Relaxed structures from a DFT study of the aqueous cleavage of the Sn-O bond of Sn(OH)3-OSn(OH)3 (a cluster model of SnO2) by HF; 3 further explicit waters

They can include metastable forms and fragments. Learned potentials proposed many of the starting structures.

The reactants' complex (1 F, 13 H, 10 O and 2 Sn atoms, singlet), relaxed in B3LYP-D4 in a continuum of water:
26
pbc="F F F"
O 3.414 1.599 1.62
Sn 1.57 1.191 0.879
O 2.126 0.874 -1.04
O 1.227 -0.502 1.935
O -0.393 0.832 0.088
Sn -1.307 -0.791 -0.931
O -0.288 -2.029 0.552
O -2.889 -0.61 0.408
O -1.85 -2.553 -1.734
F -2.659 1.423 1.611
O 0.605 -0.937 -1.996
O 0.804 2.932 1.476
O -2.12 0.397 -2.337
H 4.032 0.868 1.46
H 3.09 0.802 -1.136
H 2.019 -0.829 2.393
H 0.191 -2.792 0.186
H -2.96 -1.375 1.003
H -2.49 -2.417 -2.451
H -1.068 1.264 0.656
H 0.503 -0.863 -2.96
H 1.289 -0.231 -1.708
H 1.475 3.442 1.959
H -2.825 0.497 1.123
H 0.365 -1.512 1.148
H -1.86 1.322 -2.203

The products' complex (1 F, 13 H, 10 O and 2 Sn atoms, singlet), relaxed in B3LYP-D4 in a continuum of water:
26
pbc="F F F"
O -1.668 -0.568 1.396
Sn -0.965 -2.288 0.258
O -1.493 -1.105 -1.291
O -0.448 -3.94 -0.791
O 0.854 -1.767 0.956
Sn 0.752 2.25 -0.292
O 1.546 0.712 1.058
O 1.217 3.712 1.029
O -1.024 1.722 0.573
F -0.214 3.418 -1.628
O 2.542 2.345 -1.219
O -2.237 -3.27 1.433
O 0.462 0.571 -1.691
H -1.494 -0.6 2.351
H -1.595 -1.629 -2.103
H 0.173 -3.728 -1.507
H 1.262 -0.264 0.969
H 0.478 3.873 1.637
H -1.773 2.07 0.062
H 1.554 -2.343 0.604
H 2.985 3.177 -0.99
H -1.372 0.37 1.056
H -2.213 -4.219 1.225
H 0.496 0.819 -2.63
H 2.517 0.716 1.098
H -0.342 -0.034 -1.564

An intermediate (1 F, 13 H, 10 O and 2 Sn atoms, singlet), relaxed in B3LYP-D4 in a continuum of water:
26
pbc="F F F"
O -0.374 -1.199 2.759
Sn -0.061 0.431 1.615
O -0.009 2.036 0.365
O 0.453 1.584 3.19
O -0.652 -0.632 -0.121
Sn 0.109 -0.842 -2.124
O 0.272 1.375 -2.082
O 0.005 -2.865 -2.058
O 1.998 -0.771 -1.299
F 0.869 -0.702 -3.987
O 1.985 -0.056 1.099
O -2.256 0.892 1.829
O -1.752 -0.626 -2.889
H -0.444 -2.007 2.226
H 0.557 2.744 0.71
H 0.487 1.058 4.004
H 0.175 1.729 -1.124
H 0.842 -3.236 -1.738
H 2.604 -0.232 -1.83
H -1.288 -1.337 0.082
H 2.376 -0.751 1.656
H 2.06 -0.37 0.098
H -2.482 1.836 1.755
H -0.423 1.804 -2.61
H -2.389 -0.441 -2.182
H -2.664 0.579 2.656
